Relaxed structures from a DFT study of the aqueous equilibrium [In(NH2OH)(H2O)5]³⁺ ⇌ [In(NH2OH)(OH)(H2O)4]²⁺ + H⁺; ligand, in any protonation state: hydroxylamine

They can include metastable forms and fragments. Learned potentials proposed many of the starting structures.

A dissolved species (13 H, 1 In, 1 N and 6 O atoms, charge +3, singlet), relaxed in B3LYP-D4 in a continuum of water:
21
pbc="F F F"
In -0.213 0.2 -0.304
N 2.6 -0.441 0.652
O 1.903 0.204 -0.363
H 3.411 0.132 0.933
H 2.952 -1.358 0.332
O -0.092 -0.552 1.797
O -0.3 0.953 -2.365
O -0.276 2.294 0.402
O -0.379 -1.864 -1.093
O -2.411 0.232 -0.15
H 2.013 -0.601 1.492
H -0.502 -1.418 1.974
H -0.414 0.055 2.487
H -0.73 0.358 -3.005
H -0.723 1.823 -2.473
H 0.509 2.576 0.904
H -1.049 2.537 0.942
H 0.443 -2.384 -1.05
H -1.071 -2.414 -0.686
H -2.89 0.011 -0.969
H -2.779 -0.344 0.544

A dissolved species (15 H, 1 In, 1 N and 7 O atoms, charge +3, singlet), relaxed in B3LYP-D4 in a continuum of water:
24
pbc="F F F"
In 0.31 -0.139 -0.212
N -2.679 -0.348 0.145
O -1.662 -0.795 -0.689
H -3.582 -0.697 -0.208
H -2.71 0.686 0.178
O 0.523 -1.538 -2.052
O -0.444 -0.498 1.947
O 1.123 1.176 -1.851
O 2.018 0.912 0.797
O -0.837 1.82 0.296
O 1.677 -1.837 0.358
H -2.547 -0.685 1.113
H -0.093 -1.327 -2.774
H 1.407 -1.534 -2.455
H -0.104 -1.309 2.36
H -0.251 0.219 2.575
H 0.651 1.111 -2.699
H 1.191 2.125 -1.65
H 1.9 1.876 0.862
H 2.194 0.605 1.704
H -0.621 2.219 1.156
H -0.747 2.535 -0.356
H 1.953 -1.853 1.29
H 1.331 -2.724 0.163

A dissolved species (17 H, 1 In, 1 N and 8 O atoms, charge +3, singlet), relaxed in B3LYP-D4 in a continuum of water:
27
pbc="F F F"
In 0.097 0.219 -0.197
N -0.712 -1.35 1.237
O -0.915 -0.825 2.532
H -0.047 -2.132 1.294
H -1.603 -1.719 0.881
O 0.844 2.293 -0.594
O 0.657 0.317 -2.438
O 2.094 -0.872 -0.201
O 1.181 0.902 1.799
O -0.268 -2.025 -1.44
O -1.494 1.482 1.101
O -1.884 0.316 -1.274
H -1.255 -1.545 3.095
H 0.786 2.907 0.158
H 0.433 2.746 -1.35
H 1.575 0.589 -2.605
H 0.585 -0.602 -2.756
H 2.863 -0.282 -0.105
H 2.263 -1.38 -1.013
H 0.74 0.48 2.559
H 2.124 0.694 1.899
H -1.183 -2.314 -1.579
H 0.223 -2.823 -1.188
H -1.632 1.033 1.956
H -1.19 2.376 1.325
H -2.448 0.998 -0.871
H -1.835 0.517 -2.224

A dissolved species (13 H, 1 In, 1 N and 6 O atoms, charge +3, singlet), relaxed in B3LYP-D4 in a continuum of water:
21
pbc="F F F"
In -0.183 -0.003 0.365
N 2.48 -0.511 -1.023
O 1.827 -0.642 0.197
H 3.279 0.138 -0.935
H 2.844 -1.427 -1.329
O -0.139 0.53 -1.804
O -2.261 0.715 0.515
O -0.987 -2.017 -0.085
O 0.376 2.061 0.935
O -0.175 -0.536 2.497
H -1.83 -2.033 -0.572
H -2.757 0.73 -0.323
H -0.247 2.758 0.66
H -0.268 1.471 -2.017
H -0.378 0.19 3.113
H 1.856 -0.15 -1.768
H -0.759 -1.275 2.743
H -2.818 0.232 1.152
H -0.736 0.027 -2.387
H -0.38 -2.603 -0.571
H 1.257 2.347 0.635

A dissolved species (17 H, 1 In, 1 N and 8 O atoms, charge +3, singlet), relaxed in B3LYP-D4 in a continuum of water:
27
pbc="F F F"
In 0.132 0.173 -0.204
N -0.03 -2.214 1.698
O 0.808 -1.619 0.765
H -0.851 -2.648 1.246
H -0.377 -1.504 2.371
O -1.956 -0.934 0.022
O -0.637 0.43 2.169
O 1.476 1.662 0.843
O 2.434 -0.285 -0.823
O 0.563 1.547 -2.035
O -1.319 1.918 -0.218
O -0.107 -1.092 -2.108
H 0.491 -2.941 2.208
H -2.407 -1.102 -0.822
H -2.617 -0.5 0.586
H -1.543 0.729 2.347
H -0.06 1.025 2.675
H 1.117 2.564 0.897
H 2.33 1.735 0.382
H 2.548 -0.483 -1.767
H 2.732 -1.085 -0.359
H 0.994 2.384 -1.792
H 1.126 1.152 -2.721
H -1.643 2.144 -1.106
H -2.11 1.813 0.337
H -0.85 -0.833 -2.68
H -0.245 -2.034 -1.91

A dissolved species with 12 outer waters (37 H, 1 In, 1 N and 18 O atoms, charge +3, singlet), relaxed in B3LYP-D4 in a continuum of water:
57
pbc="F F F"
In 0.091 0.402 -0.133
N 2.93 -0.452 0.542
O 2.227 0.507 -0.189
H 3.762 0.008 0.965
H 3.192 -1.241 -0.08
O 0.296 -0.867 1.671
O 0.085 1.616 -1.972
O -0.014 2.237 1.111
O 0.122 -1.434 -1.378
O -2.085 0.481 -0.128
H 2.349 -0.843 1.303
H -0.421 -1.551 1.784
H 0.408 -0.383 2.537
H -0.396 1.137 -2.699
H -0.361 2.49 -1.803
H 0.851 2.392 1.578
H -0.692 2.121 1.851
H 1.003 -1.894 -1.389
H -0.582 -2.107 -1.17
H -2.543 -0.008 -0.867
H -2.53 0.204 0.721
O -3.196 -0.88 -2.146
H -2.566 -0.618 -2.865
H -4.089 -0.668 -2.458
O 2.232 2.458 2.609
H 2.388 3.301 3.062
H 3.117 2.149 2.297
O -0.543 -0.385 -6.304
H -0.748 -1.256 -6.681
H 0.381 -0.224 -6.552
O -2.008 -2.976 -0.871
H -2.614 -2.361 -1.352
H -2.105 -3.843 -1.293
O -1.63 1.802 3.158
H -0.912 1.356 3.657
H -2.23 1.071 2.889
O 4.653 1.443 1.741
H 5.143 2.009 1.122
H 5.284 1.242 2.451
O -3.157 -0.307 2.182
H -2.773 -1.218 2.192
H -4.119 -0.408 2.249
O 2.605 -2.508 -1.422
H 3.007 -2.438 -2.303
H 2.694 -3.444 -1.179
O 0.743 0.553 3.891
H 1.15 0.14 4.667
H 1.382 1.232 3.561
O -1.047 -0.17 -3.623
H -0.501 -0.814 -3.129
H -0.836 -0.285 -4.582
O -1.743 -2.589 1.809
H -1.903 -2.85 0.867
H -1.713 -3.409 2.325
O -0.957 3.871 -0.975
H -0.626 3.525 -0.119
H -0.455 4.685 -1.136

A dissolved species with 12 outer waters (39 H, 1 In, 1 N and 19 O atoms, charge +3, singlet), relaxed in B3LYP-D4 in a continuum of water:
60
pbc="F F F"
In -0.037 -0.257 -0.476
N -2.952 -0.696 0.289
O -2.037 -1.131 -0.665
H -3.785 -1.301 0.278
H -3.236 0.277 0.101
O 0.013 -1.471 -2.422
O -0.663 -0.563 1.776
O 0.543 1.218 -2.056
O 1.786 0.64 0.491
O -1.305 1.554 0.054
O 1.276 -2.02 -0.059
H -2.507 -0.718 1.228
H -0.763 -1.881 -2.884
H 0.654 -1.172 -3.101
H -0.295 -1.341 2.27
H -0.514 0.248 2.308
H 1.166 0.877 -2.74
H 0.855 2.113 -1.767
H 1.736 1.576 0.821
H 2.111 0.088 1.24
H -1.129 1.896 0.964
H -1.394 2.338 -0.545
H 1.833 -1.882 0.749
H 0.781 -2.867 0.107
O 1.95 -0.173 -3.927
H 2.878 -0.424 -3.795
H 1.875 0.061 -4.866
O -1.636 3.821 -1.396
H -2.186 4.465 -0.881
H -2.034 3.769 -2.279
O 5.078 -2.24 2.786
H 5.741 -1.532 2.817
H 5.412 -2.854 2.111
O 1.635 3.203 1.324
H 2.455 3.608 1.644
H 1.467 3.575 0.42
O -3.114 5.575 0.063
H -2.569 6.119 0.654
H -3.741 5.129 0.654
O -0.077 -4.242 0.64
H 0.335 -5.099 0.452
H -0.901 -4.202 0.089
O -2.214 -3.78 -0.96
H -3.082 -4.068 -0.638
H -2.18 -2.796 -0.804
O -0.502 2.081 2.589
H -0.969 2.607 3.255
H 0.291 2.602 2.32
O 2.554 -1.321 2.227
H 3.459 -1.659 2.432
H 1.918 -1.837 2.763
O 0.294 -2.787 2.97
H 0.118 -3.437 2.25
H -0.158 -3.121 3.759
O 1.048 3.767 -1.246
H 1.534 4.387 -1.811
H 0.086 3.981 -1.351
O -1.953 -2.9 -3.601
H -2.763 -2.433 -3.857
H -2.183 -3.372 -2.769

A dissolved species (12 H, 1 In, 1 N and 6 O atoms, charge +2, singlet), relaxed in B3LYP-D4 in a continuum of water:
20
pbc="F F F"
In -0.161 -0.258 -0.106
N 0.366 2.113 1.59
O 0.776 1.639 0.341
H -0.103 3.026 1.494
H -0.305 1.42 2.017
O -1.194 -0.118 1.691
O 1.568 -1.558 0.544
O 0.903 -0.092 -2.067
O -0.972 -2.202 -0.856
O -1.9 0.622 -1.245
H -2.54 1.085 -0.676
H -0.953 -0.838 2.295
H 1.261 -0.932 -2.405
H 2.44 -1.145 0.413
H -0.304 -2.855 -1.129
H 1.176 2.232 2.216
H 1.65 0.532 -2.062
H 1.536 -1.81 1.484
H -1.652 1.26 -1.937
H -1.591 -2.122 -1.603

A dissolved species (14 H, 1 In, 1 N and 7 O atoms, charge +2, singlet), relaxed in B3LYP-D4 in a continuum of water:
23
pbc="F F F"
In -0.056 0.545 -0.072
N 0.788 -1.537 -0.008
O -0.011 -2.369 0.803
H 0.833 -1.932 -0.956
H 1.744 -1.515 0.37
O -0.88 2.409 0.002
O 1.875 0.903 -1.352
O -0.633 0.144 -2.312
O -2.139 -0.635 -0.189
O -0.654 0.096 2.195
O 1.638 1.309 1.345
H 0.403 -3.252 0.814
H -1.557 2.488 -0.686
H 1.77 0.852 -2.317
H 2.309 1.756 -1.182
H -1.562 -0.141 -2.339
H -0.577 0.922 -2.892
H -2.083 -1.473 0.304
H -2.855 -0.135 0.237
H -1.552 0.411 2.396
H -0.683 -0.867 2.339
H 2.51 0.894 1.237
H 1.371 1.126 2.261

A dissolved species (12 H, 1 In, 1 N and 6 O atoms, charge +2, singlet), relaxed in B3LYP-D4 in a continuum of water:
20
pbc="F F F"
In -0.032 0.012 0.319
N 0.12 -1.29 -2.338
O -0.198 -0.026 -1.836
H 0.369 -1.926 -1.535
H 0.92 -1.232 -2.986
O -2.214 -0.427 0.697
O 2.066 0.849 0.413
O 0.009 0.362 2.529
O -0.726 2.127 0.139
O 0.445 -2.01 0.274
H -0.681 -1.689 -2.85
H -2.833 0.11 0.172
H -2.457 -1.354 0.525
H 2.758 0.185 0.248
H 2.227 1.562 -0.23
H 0.64 1.04 2.827
H -0.85 0.604 2.918
H -0.367 2.731 0.813
H -0.532 2.54 -0.721
H 1.336 -2.169 0.62

A dissolved species (12 H, 1 In, 1 N and 6 O atoms, charge +2, singlet), relaxed in B3LYP-D4 in a continuum of water:
20
pbc="F F F"
In -0.423 0.115 -0.532
N 1.308 0.373 1.966
O 0.439 1.092 1.155
H 1.14 -0.648 1.896
H 2.293 0.551 1.708
O -1.304 -0.657 -2.206
O -2.352 0.094 0.664
O 0.221 -1.831 0.508
O -0.899 2.216 -1.184
O 1.637 0.181 -1.514
H 1.181 0.658 2.949
H -1.269 -1.625 -2.171
H -2.974 -0.612 0.418
H -2.237 0.029 1.627
H -0.515 -2.385 0.822
H 0.796 -2.414 -0.017
H -0.257 2.89 -0.902
H -0.99 2.322 -2.147
H 1.809 -0.55 -2.133
H 2.396 0.198 -0.906

A dissolved species (14 H, 1 In, 1 N and 7 O atoms, charge +2, singlet), relaxed in B3LYP-D4 in a continuum of water:
23
pbc="F F F"
In -0.003 0.182 -0.236
N 0.719 -1.376 1.367
O 1.99 -1.859 0.966
H 0.099 -2.188 1.454
H 0.828 -0.977 2.305
O -1.09 -1.863 -0.889
O 1.849 -0.215 -1.086
O -0.18 2.423 -0.705
O -1.113 0.439 -2.244
O -1.926 0.482 0.813
O 1.194 1.507 1.381
H -0.478 -2.601 -1.049
H -1.745 -2.204 -0.257
H 1.741 -0.606 -1.966
H 2.162 -1.359 0.114
H -1.065 2.758 -0.928
H 0.135 2.95 0.05
H -0.621 0.929 -2.925
H -1.318 -0.43 -2.627
H -2.063 1.383 1.155
H -2.094 -0.119 1.561
H 2.133 1.267 1.459
H 0.845 1.477 2.288

A dissolved species (12 H, 1 In, 1 N and 6 O atoms, charge +2, singlet), relaxed in B3LYP-D4 in a continuum of water:
20
pbc="F F F"
In -0.128 0.262 -0.053
N 0.063 -1.705 2.097
O -0.295 -0.327 1.948
H 0.836 -1.742 2.77
H -0.734 -2.173 2.54
O 0.438 -1.853 -0.435
O 0.035 0.681 -2.22
O -2.282 -0.14 -0.532
O 1.969 1.047 0.111
O -0.766 2.36 0.3
H 1.359 -1.973 -0.721
H 0.397 -2.092 0.582
H 0.347 1.577 -2.438
H 0.613 0.068 -2.709
H -2.706 -0.776 0.07
H -2.454 -0.463 -1.433
H 2.527 0.905 -0.674
H 2.466 0.679 0.863
H -1.585 2.627 -0.154
H -0.102 3.038 0.088

A dissolved species (14 H, 1 In, 1 N and 7 O atoms, charge +2, singlet), relaxed in B3LYP-D4 in a continuum of water:
23
pbc="F F F"
In -0.192 -0.09 -0.047
N 2.75 0.162 0.019
O 1.742 -0.595 -0.654
H 3.296 0.639 -0.706
H 3.383 -0.514 0.46
O -0.415 2.051 -0.938
O -0.824 -2.283 -0.372
O -0.273 -1.181 2.032
O -2.251 0.381 0.575
O -0.904 -0.377 -2.271
O 0.908 1.409 1.336
H 0.1 2.681 -0.405
H -0.095 2.149 -1.851
H -1.267 -2.686 0.393
H -1.424 -2.389 -1.128
H -0.529 -0.612 2.778
H 0.586 -1.56 2.283
H -2.819 -0.397 0.718
H -2.736 0.967 -0.032
H -0.166 -0.298 -2.899
H -1.565 0.27 -2.571
H 0.867 1.194 2.281
H 1.827 1.079 1.001

A dissolved species (14 H, 1 In, 1 N and 7 O atoms, charge +2, singlet), relaxed in B3LYP-D4 in a continuum of water:
23
pbc="F F F"
In 0.137 0.231 -0.158
N 0.797 -1.44 1.351
O 1.735 -2.281 0.702
H 0.016 -2.035 1.646
H 1.241 -1.082 2.204
O -1.065 -1.778 -0.863
O 1.86 -0.42 -1.125
O 0.662 2.389 -0.82
O -1.083 0.615 -2.077
O -1.808 0.707 0.803
O 0.791 1.515 1.687
H -0.486 -2.545 -1.011
H -1.74 -2.084 -0.236
H 1.675 -0.617 -2.055
H 1.967 -1.751 -0.118
H 0.154 3.092 -0.382
H 0.575 2.556 -1.774
H -1.64 1.412 -2.073
H -1.682 -0.137 -2.23
H -2.56 0.196 0.455
H -1.827 0.593 1.77
H 1.75 1.665 1.736
H 0.531 1.2 2.568

A dissolved species (12 H, 1 In, 1 N and 6 O atoms, charge +2, singlet), relaxed in B3LYP-D4 in a continuum of water:
20
pbc="F F F"
In -0.463 0.197 -0.174
N 1.323 -1.009 0.502
O 1.958 -0.37 1.588
H 1.995 -1.113 -0.27
H 1.03 -1.952 0.791
O -1.073 0.199 2.005
O -1.468 -1.825 -0.409
O 0.354 -0.098 -2.268
O 0.962 1.954 0.025
O -2.111 1.328 -0.6
H -1.729 0.885 2.219
H 0.872 0.655 -2.6
H 1.577 1.902 0.778
H -2.2 1.428 -1.56
H -1.146 -2.363 -1.153
H 2.725 -0.918 1.836
H -2.431 -1.755 -0.532
H -0.331 -0.264 -2.939
H -0.356 0.305 2.654
H 0.511 2.812 0.106

A dissolved species (12 H, 1 In, 1 N and 6 O atoms, charge +2, singlet), relaxed in B3LYP-D4 in a continuum of water:
20
pbc="F F F"
In -0.04 0.027 0.311
N 0.124 -1.264 -2.35
O -0.193 0 -1.845
H 0.361 -1.904 -1.547
H 0.93 -1.207 -2.989
O -2.214 -0.421 0.714
O 2.056 0.876 0.389
O 0.05 0.378 2.519
O -0.751 2.136 0.13
O 0.426 -1.998 0.259
H -0.674 -1.655 -2.872
H -2.843 0.127 0.213
H -2.458 -1.344 0.525
H 2.735 0.219 0.619
H 2.344 1.265 -0.456
H 0.6 1.132 2.798
H -0.816 0.505 2.944
H -0.368 2.75 0.782
H -0.588 2.539 -0.741
H 1.319 -2.16 0.598

A dissolved species (12 H, 1 In, 1 N and 6 O atoms, charge +2, singlet), relaxed in B3LYP-D4 in a continuum of water:
20
pbc="F F F"
In -0.031 0.002 0.317
N 0.12 -1.305 -2.338
O -0.201 -0.04 -1.838
H 0.381 -1.936 -1.535
H 0.912 -1.245 -2.994
O -2.21 -0.44 0.701
O 2.074 0.819 0.416
O 0.006 0.361 2.527
O -0.723 2.119 0.135
O 0.459 -2.016 0.274
H -0.684 -1.711 -2.84
H -2.832 0.106 0.189
H -2.454 -1.363 0.516
H 2.738 0.235 0.009
H 2.184 1.684 -0.017
H 0.652 1.024 2.827
H -0.848 0.622 2.912
H -0.384 2.716 0.824
H -0.506 2.541 -0.715
H 1.347 -2.17 0.63

A dissolved species with 12 outer waters (36 H, 1 In, 1 N and 18 O atoms, charge +2, singlet), relaxed in B3LYP-D4 in a continuum of water:
56
pbc="F F F"
In -0.498 -0.916 1.318
N 0.079 -1.84 -1.5
O -0.175 -0.63 -0.839
H 0.157 -2.585 -0.766
H 0.983 -1.761 -2.01
O -2.638 -1.551 1.032
O 1.591 -0.315 1.804
O -0.881 -0.919 3.501
O -1.305 1.145 1.294
O 0.021 -2.931 1.034
H -0.72 -2.056 -2.141
H -3.17 -1.33 1.832
H -3.103 -1.153 0.248
H 2.221 -0.889 1.278
H 1.838 0.614 1.555
H -0.478 -0.123 3.961
H -1.854 -0.889 3.672
H -0.741 1.853 1.71
H -1.523 1.431 0.368
H 0.933 -3.082 1.322
O -2.348 -2.251 -2.877
H -2.41 -1.929 -3.788
H -2.929 -1.652 -2.353
O -1.861 1.385 -1.348
H -1.418 2.076 -1.886
H -1.258 0.601 -1.392
O -0.221 3.152 -2.766
H -0.165 4.077 -2.476
H -0.289 3.197 -3.733
O 2.715 -1.107 -2.269
H 2.53 -0.145 -2.263
H 3.331 -1.283 -3.019
O 4.435 -1.741 -4.327
H 5.209 -1.161 -4.405
H 4.015 -1.704 -5.201
O -3.76 -0.536 -1.209
H -4.71 -0.357 -1.266
H -3.299 0.323 -1.354
O 0.291 2.92 2.484
H 0.07 3.863 2.499
H 1.098 2.82 1.918
O 3.211 -1.83 0.323
H 4.153 -1.712 0.517
H 3.106 -1.578 -0.629
O -3.628 -0.937 3.521
H -4.121 -1.593 4.039
H -4.088 -0.095 3.667
O 1.575 1.352 -1.536
H 0.933 0.65 -1.256
H 1.032 2.002 -2.031
O 2.311 2.15 0.907
H 2.099 1.953 -0.048
H 3.252 2.374 0.948
O 0.286 1.184 4.621
H -0.181 1.567 5.379
H 0.296 1.892 3.934

A dissolved species with 12 outer waters (36 H, 1 In, 1 N and 18 O atoms, charge +2, singlet), relaxed in B3LYP-D4 in a continuum of water:
56
pbc="F F F"
In -1.17 0.776 0.024
N 0.759 -0.385 0.355
O 1.835 0.401 0.843
H 1.049 -0.784 -0.546
H 0.613 -1.184 0.999
O -1.519 0.513 2.208
O -2.237 -1.143 -0.345
O -0.436 0.8 -2.114
O -0.254 2.793 0.183
O -3.049 1.697 -0.267
H -2.278 1.098 2.478
H 0.345 1.39 -2.188
H -0.078 3.145 1.104
H -2.915 2.57 -0.665
H -1.708 -1.961 -0.559
H 2.649 -0.192 0.794
H -2.922 -1.015 -1.043
H -1.116 1.047 -2.812
H -0.725 0.748 2.754
H 0.591 2.821 -0.325
O 0.103 3.665 2.664
H 0.465 2.843 3.069
H 0.796 4.334 2.77
O 0.654 -1.779 -2.664
H 0.191 -2.365 -2.024
H 0.213 -0.908 -2.578
O -3.733 2.016 2.32
H -3.599 2.006 1.331
H -3.629 2.943 2.585
O 3.327 -1.695 -2.132
H 3.698 -1.007 -2.704
H 2.352 -1.694 -2.322
O 3.818 -1.275 0.462
H 4.717 -0.929 0.572
H 3.695 -1.431 -0.518
O 0.474 -2.927 1.716
H 1.415 -3.215 1.849
H -0.006 -3.173 2.52
O 1.873 2.192 -1.39
H 2.218 1.604 -0.689
H 2.627 2.71 -1.712
O -4.04 0.032 -2.053
H -5.003 -0.068 -2.081
H -3.838 0.744 -1.374
O -2.373 1.251 -3.843
H -3.083 0.771 -3.348
H -2.252 0.756 -4.667
O 3.11 -3.491 1.929
H 3.45 -2.741 1.383
H 3.384 -4.293 1.459
O 0.864 1.131 3.326
H 1.392 0.842 2.546
H 1.254 0.705 4.104
O -0.664 -3.264 -0.713
H -1.067 -4.134 -0.855
H -0.237 -3.29 0.182

A dissolved species with 12 outer waters (38 H, 1 In, 1 N and 19 O atoms, charge +2, singlet), relaxed in B3LYP-D4 in a continuum of water:
59
pbc="F F F"
In -0.804 -0.208 -0.766
N 1.466 0.779 1.053
O 0.46 -0.186 0.967
H 2.4 0.33 0.932
H 1.362 1.46 0.28
O 0.65 -1.524 -2.03
O -1.338 -2.418 -0.074
O -1.744 1.92 -0.508
O 0.762 1.27 -1.576
O -2.132 -0.456 -2.355
O -2.491 -0.196 0.976
H 1.377 1.268 1.971
H 1.315 -2.028 -1.497
H 0.089 -2.203 -2.468
H -1.365 -2.998 -0.857
H -0.622 -2.758 0.519
H -1.674 2.258 0.413
H -1.416 2.606 -1.128
H 1.617 0.973 -1.992
H 0.408 2.047 -2.073
H -3.039 -0.35 -1.999
H -2.434 -1.011 1.499
H -2.317 0.558 1.595
O 3.772 -0.546 0.053
H 4.667 -0.641 0.412
H 3.433 -1.464 -0.099
O 3.209 0.572 -2.405
H 3.518 0.166 -1.559
H 3.235 -0.148 -3.053
O -4.581 -0.091 -0.891
H -3.972 -0.132 -0.122
H -5.127 -0.888 -0.82
O -1.519 -2.996 -2.883
H -1.775 -3.367 -3.739
H -1.905 -2.076 -2.835
O 0.662 2.008 3.446
H 0.687 1.467 4.25
H 1.037 2.889 3.701
O -1.95 1.399 -4.254
H -2.004 0.674 -3.561
H -1.397 1.036 -4.962
O -0.713 3.205 -2.704
H -1.172 2.651 -3.394
H -0.509 4.062 -3.105
O 0.731 -3.776 4.145
H -0.087 -3.579 4.629
H 1.439 -3.445 4.72
O 2.466 -2.853 -0.47
H 2.847 -3.703 -0.736
H 1.921 -3.021 0.341
O -1.775 2.113 2.215
H -0.919 2.102 2.715
H -2.382 2.667 2.728
O 1.677 4.443 4.127
H 2.551 4.618 3.741
H 1.123 5.176 3.815
O 0.763 -2.78 1.58
H 0.757 -3.086 2.517
H 0.761 -1.791 1.576
